Relaxed crystal structures

NbRuIn2Sn3 (Pmmm), relaxed in r2SCAN:
{"group": "Pmmm", "cell": {"a": 3.6, "b": 3.88, "c": 11.389}, "sites": [["Nb", "1a", 0, 0, 0], ["Ru", "1c", 0, 0, 0.5], ["In", "2q", 0, 0, 0.2692], ["Sn", "1h", 0.5, 0.5, 0.5], ["Sn", "2t", 0.5, 0.5, 0.1261]]}

NbRuIn2Sn3 (P-421m), relaxed in r2SCAN:
{"group": "P-42_1m", "cell": {"a": 7.108, "c": 12.214}, "sites": [["Ru", "4e", 0.3493, 0.8493, 0.1462], ["In", "4d", 0, 0, 0.1434], ["In", "4e", 0.1535, 0.6535, 0.9952], ["Sn", "4e", 0.1425, 0.6425, 0.2929], ["Sn", "4e", 0.155, 0.655, 0.7049], ["Nb", "4d", 0, 0, 0.3867], ["Sn", "4e", 0.3441, 0.8441, 0.4936]]}

NbRuIn2Sn3 (Cmce), relaxed in r2SCAN:
{"group": "Cmce", "cell": {"a": 27.602, "b": 6.817, "c": 6.821}, "sites": [["Nb", "8d", 0.0527, 0, 0], ["Ru", "8d", 0.1463, 0, 0], ["Sn", "8f", 0, 0.1563, 0.3436], ["Sn", "16g", 0.1016, 0.3524, 0.1477], ["In", "16g", 0.198, 0.2261, 0.2722]]}

NbRuIn2Sn3 (R3m), relaxed in r2SCAN:
{"group": "R3m", "cell": {"a": 13.72, "c": 8.752}, "sites": [["Nb", "9b", 0.1033, 0.8967, 0.23], ["Ru", "9b", 0.8674, 0.1326, 0.7435], ["In", "18c", -0.0096, 0.2502, 0.4932], ["Sn", "3a", 0, 0, 1.067], ["Sn", "3a", 0, 0, 0.4032], ["Sn", "3a", 0, 0, 0.7121], ["Sn", "9b", 0.876, 0.124, 0.0604], ["Sn", "9b", 0.1061, 0.8939, 0.8758]]}

NbRuIn2Sn3 (Pmm2), relaxed in r2SCAN:
{"group": "Pmm2", "cell": {"a": 4.476, "b": 4.461, "c": 98.275}, "sites": [["Nb", "1a", 0, 0, 0.0007], ["Nb", "1d", 0.5, 0.5, 0], ["Ru", "1b", 0, 0.5, 0.0166], ["Ru", "1c", 0.5, 0, 0.0162], ["Nb", "1a", 0, 0, 0.0331], ["Sn", "1d", 0.5, 0.5, 0.0336], ["Ru", "1c", 0.5, 0, 0.0485], ["Sn", "1a", 0, 0, 0.0634], ["Nb", "1d", 0.5, 0.5, 0.0639], ["Ru", "1b", 0, 0.5, 0.0802], ["Ru", "1c", 0.5, 0, 0.0802], ["Nb", "1a", 0, 0, 0.0964], ["Sn", "1d", 0.5, 0.5, 0.0971], ["Ru", "1c", 0.5, 0, 0.1119], ["Sn", "1a", 0, 0, 0.1266], ["Nb", "1d", 0.5, 0.5, 0.1274], ["Ru", "1b", 0, 0.5, 0.1436], ["Ru", "1c", 0.5, 0, 0.1436], ["Nb", "1a", 0, 0, 0.1598], ["Sn", "1d", 0.5, 0.5, 0.1604], ["Ru", "1c", 0.5, 0, 0.1754], ["Sn", "1a", 0, 0, 0.1902], ["Nb", "1d", 0.5, 0.5, 0.1907], ["Ru", "1b", 0, 0.5, 0.2075], ["Ru", "1c", 0.5, 0, 0.2076], ["Nb", "1a", 0, 0, 0.2231], ["Nb", "1d", 0.5, 0.5, 0.2236], ["Nb", "1c", 0.5, 0, 0.242], ["Sn", "1b", 0, 0.5, 0.2427], ["In", "1a", 0, 0, 0.2664], ["In", "1d", 0.5, 0.5, 0.2662], ["In", "1b", 0, 0.5, 0.2914], ["In", "1c", 0.5, 0, 0.2946], ["In", "1a", 0, 0, 0.3196], ["In", "1d", 0.5, 0.5, 0.3195], ["In", "1b", 0, 0.5, 0.3451], ["In", "1c", 0.5, 0, 0.3473], ["In", "1a", 0, 0, 0.3731], ["In", "1d", 0.5, 0.5, 0.3725], ["In", "1b", 0, 0.5, 0.3987], ["In", "1c", 0.5, 0, 0.3997], ["In", "1a", 0, 0, 0.4263], ["In", "1d", 0.5, 0.5, 0.4249], ["In", "1b", 0, 0.5, 0.4519], ["In", "1c", 0.5, 0, 0.452], ["In", "1a", 0, 0, 0.4801], ["In", "1d", 0.5, 0.5, 0.4771], ["In", "1b", 0, 0.5, 0.5063], ["In", "1c", 0.5, 0, 0.5046], ["In", "1a", 0, 0, 0.5345], ["In", "1d", 0.5, 0.5, 0.5295], ["Sn", "1c", 0.5, 0, 0.5546], ["Sn", "1d", 0.5, 0.5, 0.5727], ["Sn", "1b", 0, 0.5, 0.5901], ["Sn", "1a", 0, 0, 0.6075], ["Sn", "1c", 0.5, 0, 0.6248], ["Sn", "1d", 0.5, 0.5, 0.6422], ["Sn", "1b", 0, 0.5, 0.6594], ["Sn", "1a", 0, 0, 0.6767], ["Sn", "1c", 0.5, 0, 0.694], ["Sn", "1d", 0.5, 0.5, 0.7113], ["Sn", "1b", 0, 0.5, 0.7286], ["Sn", "1a", 0, 0, 0.7459], ["Sn", "1c", 0.5, 0, 0.7632], ["Sn", "1d", 0.5, 0.5, 0.7805], ["Sn", "1b", 0, 0.5, 0.7977], ["Sn", "1a", 0, 0, 0.8151], ["Sn", "1c", 0.5, 0, 0.8323], ["Sn", "1d", 0.5, 0.5, 0.8497], ["Sn", "1b", 0, 0.5, 0.8669], ["Sn", "1a", 0, 0, 0.8843], ["Sn", "1c", 0.5, 0, 0.9016], ["Sn", "1d", 0.5, 0.5, 0.919], ["Sn", "1b", 0, 0.5, 0.9365], ["Sn", "1a", 0, 0, 0.9555], ["Sn", "1b", 0, 0.5, 0.9794], ["Sn", "1c", 0.5, 0, 0.9782]]}

NbRuIn2Sn3 (P42/mcm), relaxed in r2SCAN:
{"group": "P4_2/mcm", "cell": {"a": 7.235, "c": 11.684}, "sites": [["Ru", "4i", 0.3495, 0.3495, 0], ["Sn", "4f", 0, 0.5, 0], ["Nb", "4e", 0, 0.5, 0.25], ["Sn", "8o", 0.1473, 0.1473, 0.1491], ["In", "8o", 0.3441, 0.3441, 0.3539]]}

NbRuIn2Sn3 (P-421m), no spin, relaxed in r2SCAN:
{"group": "P-42_1m", "cell": {"a": 7.032, "c": 12.674}, "sites": [["Ru", "4e", 0.3481, 0.8481, 0.1407], ["Sn", "4d", 0, 0, 0.1611], ["In", "4e", 0.159, 0.659, 0.9917], ["Sn", "4e", 0.1447, 0.6447, 0.2925], ["In", "4e", 0.1524, 0.6524, 0.709], ["Nb", "4d", 0, 0, 0.3939], ["Sn", "4e", 0.3427, 0.8427, 0.4976]]}

NbRuIn2Sn3 (Fmmm), relaxed in r2SCAN:
{"group": "Fmmm", "cell": {"a": 9.99, "b": 9.856, "c": 63.307}, "sites": [["Ru", "8g", 0.1588, 0, 0], ["Sn", "8e", 0.25, 0.25, 0], ["In", "16n", 0.3503, 0, 0.0301], ["In", "16m", 0, 0.1518, 0.0278], ["Ru", "16m", 0, 0.3399, 0.0584], ["Sn", "16j", 0.25, 0.25, 0.0579], ["In", "16m", 0, 0.1532, 0.0889], ["In", "16n", 0.3469, 0, 0.0865], ["Ru", "16n", 0.1513, 0, 0.1164], ["In", "16j", 0.25, 0.25, 0.1155], ["Sn", "16n", 0.3585, 0, 0.1442], ["Sn", "16m", 0, 0.1557, 0.1451], ["Nb", "16j", 0.25, 0.25, 0.162], ["Sn", "16n", 0.161, 0, 0.1848], ["Sn", "16m", 0, 0.3445, 0.1868], ["Nb", "16j", 0.25, 0.25, 0.2061], ["Sn", "16n", 0.3415, 0, 0.2279], ["Sn", "16m", 0, 0.1565, 0.2286], ["Nb", "8f", 0.25, 0.25, 0.25]]}

NbRuIn2Sn3 (Fmm2), relaxed in r2SCAN:
{"group": "Fmm2", "cell": {"a": 10.035, "b": 9.923, "c": 62.534}, "sites": [["Ru", "8d", 0.1596, 0, 0], ["In", "8b", 0.25, 0.25, 0.0001], ["Sn", "8d", 0.3535, 0, 0.0293], ["Sn", "8c", 0, 0.1431, 0.0286], ["Ru", "8c", 0, 0.3431, 0.0565], ["In", "8b", 0.25, 0.25, 0.0589], ["In", "8c", 0, 0.1534, 0.0874], ["In", "8d", 0.3487, 0, 0.0853], ["Ru", "8d", 0.1519, 0, 0.1147], ["In", "8b", 0.25, 0.25, 0.1146], ["Sn", "8d", 0.3583, 0, 0.1433], ["Sn", "8c", 0, 0.154, 0.1441], ["Nb", "8b", 0.25, 0.25, 0.1611], ["Sn", "8d", 0.1611, 0, 0.1842], ["Sn", "8c", 0, 0.345, 0.1862], ["Nb", "8b", 0.25, 0.25, 0.2055], ["Sn", "8d", 0.3411, 0, 0.2276], ["Sn", "8c", 0, 0.1561, 0.2282], ["Nb", "8b", 0.25, 0.25, 0.2499], ["Sn", "8d", 0.3484, 0, 0.9696], ["In", "8c", 0, 0.1533, 0.9727], ["Ru", "8c", 0, 0.3439, 0.943], ["In", "8b", 0.25, 0.25, 0.9414], ["In", "8c", 0, 0.1534, 0.9124], ["In", "8d", 0.3484, 0, 0.9143], ["Ru", "8d", 0.1514, 0, 0.8848], ["In", "8b", 0.25, 0.25, 0.8853], ["Sn", "8d", 0.3582, 0, 0.8564], ["Sn", "8c", 0, 0.1543, 0.8556], ["Nb", "8b", 0.25, 0.25, 0.8386], ["Sn", "8d", 0.1612, 0, 0.8155], ["Sn", "8c", 0, 0.3448, 0.8135], ["Nb", "8b", 0.25, 0.25, 0.7942], ["Sn", "8d", 0.3411, 0, 0.7722], ["Sn", "8c", 0, 0.1563, 0.7715]]}

NbRuIn2Sn3 (Fmm2), relaxed in r2SCAN:
{"group": "Fmm2", "cell": {"a": 63.329, "b": 10.06, "c": 9.826}, "sites": [["Ru", "8c", 0, 0.1553, 0], ["In", "8c", 0, 0.2531, 0.2477], ["Sn", "16e", 0.0302, 0.3424, 0.0011], ["Sn", "8d", 0.0274, 0, 0.1436], ["In", "8d", 0.0269, 0, 0.8337], ["Nb", "8d", 0.0575, 0, 0.3441], ["Ru", "8d", 0.0584, 0, 0.6523], ["In", "16e", 0.0598, 0.2579, 0.2519], ["In", "8d", 0.0895, 0, 0.144], ["In", "8d", 0.0903, 0, 0.8358], ["In", "16e", 0.0879, 0.3434, -0.0039], ["Ru", "16e", 0.1182, 0.1501, -0.008], ["In", "16e", 0.1163, 0.2481, 0.2428], ["Sn", "16e", 0.1451, 0.359, -0.0043], ["Sn", "8d", 0.1456, 0, 0.1531], ["Sn", "8d", 0.1459, 0, 0.8357], ["Nb", "16e", 0.1638, 0.2496, 0.246], ["Sn", "16e", 0.1859, 0.155, -0.0038], ["Sn", "8d", 0.1873, 0, 0.3425], ["Sn", "8d", 0.1875, 0, 0.6499], ["Nb", "16e", 0.2073, 0.2499, 0.2464], ["Sn", "16e", 0.2291, 0.3433, -0.0033], ["Sn", "8d", 0.2292, 0, 0.1522], ["Sn", "8d", 0.2292, 0, 0.841], ["Ru", "8b", 0.25, 0.25, 0.247]]}

NbRuIn2Sn3 (Cmce), relaxed in r2SCAN:
{"group": "Cmce", "cell": {"a": 26.432, "b": 6.862, "c": 6.87}, "sites": [["Nb", "8d", 0.0548, 0, 0], ["Ru", "8d", 0.1533, 0, 0], ["Sn", "8f", 0, 0.1566, 0.343], ["In", "16g", 0.1055, 0.3364, 0.1639], ["Sn", "16g", 0.1972, 0.1543, 0.3437]]}

NbRuIn2Sn3 (Cm), relaxed in r2SCAN:
{"group": "Cm", "cell": {"a": 10.021, "b": 62.604, "c": 7.053, "beta": 135.25}, "sites": [["Ru", "2a", 0.157, 0, 0], ["Ru", "2a", 0.8432, 0, 0.0007], ["In", "2a", 0.4951, 0, 0.5092], ["In", "2a", -0.0156, 0, 0.4903], ["Sn", "4b", 0.3434, 0.0297, -0.0063], ["In", "4b", 0.644, 0.0293, -0.0051], ["Sn", "4b", 0.1404, 0.0274, 0.2915], ["In", "4b", 0.8355, 0.0275, 0.6843], ["Ru", "4b", 0.3275, 0.0568, 0.6726], ["Ru", "4b", 0.6398, 0.0574, 0.2976], ["In", "4b", 0.4886, 0.0578, 0.4913], ["In", "4b", -0.0125, 0.0578, 0.4987], ["In", "4b", 0.1351, 0.0872, 0.2954], ["In", "4b", 0.8278, 0.0873, 0.6799], ["In", "4b", 0.3275, 0.0856, -0.012], ["Sn", "4b", 0.6335, 0.0841, -0.013], ["Ru", "4b", 0.1279, 0.1153, -0.0127], ["Ru", "4b", 0.8231, 0.1134, -0.0131], ["In", "4b", 0.4774, 0.1149, 0.4839], ["In", "4b", -0.0158, 0.1149, 0.4927], ["Sn", "4b", 0.3376, 0.1438, -0.0105], ["Sn", "4b", 0.6218, 0.1432, -0.0105], ["Sn", "4b", 0.1278, 0.1441, 0.2947], ["Sn", "4b", 0.8212, 0.144, 0.6815], ["Nb", "4b", 0.475, 0.1614, 0.4868], ["Nb", "4b", -0.022, 0.1614, 0.4926], ["Sn", "4b", 0.1381, 0.1846, -0.0099], ["Sn", "4b", 0.8146, 0.1841, -0.0099], ["Sn", "4b", 0.321, 0.1863, 0.679], ["Sn", "4b", 0.6319, 0.1864, 0.3008], ["Nb", "4b", 0.4768, 0.2058, 0.4906], ["Nb", "4b", -0.0236, 0.2057, 0.4899], ["Sn", "4b", 0.3174, 0.2277, -0.0099], ["Sn", "4b", 0.636, 0.2278, -0.0097], ["Sn", "4b", 0.1331, 0.2284, 0.303], ["Sn", "4b", 0.8204, 0.2284, 0.6777], ["Nb", "4b", 0.4767, 0.25, 0.4903]]}

Nb7Ru5In6Sn9 (Pmm2), no spin, relaxed in r2SCAN:
{"group": "Pmm2", "cell": {"a": 4.37, "b": 4.355, "c": 32.195}, "sites": [["Nb", "1a", 0, 0, 0.001], ["Nb", "1d", 0.5, 0.5, -0.0016], ["Ru", "1b", 0, 0.5, 0.052], ["Ru", "1c", 0.5, 0, 0.05], ["Nb", "1a", 0, 0, 0.1034], ["Sn", "1d", 0.5, 0.5, 0.1037], ["Ru", "1c", 0.5, 0, 0.1514], ["Sn", "1a", 0, 0, 0.198], ["Nb", "1d", 0.5, 0.5, 0.198], ["Ru", "1b", 0, 0.5, 0.2512], ["Ru", "1c", 0.5, 0, 0.2521], ["Nb", "1a", 0, 0, 0.3006], ["Nb", "1d", 0.5, 0.5, 0.3015], ["Nb", "1c", 0.5, 0, 0.3608], ["Sn", "1b", 0, 0.5, 0.3623], ["In", "1a", 0, 0, 0.4371], ["In", "1d", 0.5, 0.5, 0.438], ["In", "1b", 0, 0.5, 0.5141], ["In", "1c", 0.5, 0, 0.5384], ["In", "1a", 0, 0, 0.6266], ["In", "1d", 0.5, 0.5, 0.6085], ["Sn", "1c", 0.5, 0, 0.69], ["Sn", "1d", 0.5, 0.5, 0.7466], ["Sn", "1b", 0, 0.5, 0.8012], ["Sn", "1a", 0, 0, 0.8605], ["Sn", "1b", 0, 0.5, 0.9347], ["Sn", "1c", 0.5, 0, 0.9302]]}

NbRuIn2Sn3 (Cmce), relaxed in r2SCAN:
{"group": "Cmce", "cell": {"a": 5.69, "b": 15.643, "c": 14.205}, "sites": [["Nb", "8e", 0.25, 0.0608, 0.25], ["Ru", "8f", 0, 0.1195, 0.0667], ["In", "8c", 0.25, 0.25, 0], ["In", "8f", 0, 0.0956, 0.6843], ["Sn", "8f", 0, 0.0473, 0.8952], ["Sn", "8f", 0, 0.0778, 0.4345], ["Sn", "8f", 0, 0.2236, 0.2133]]}
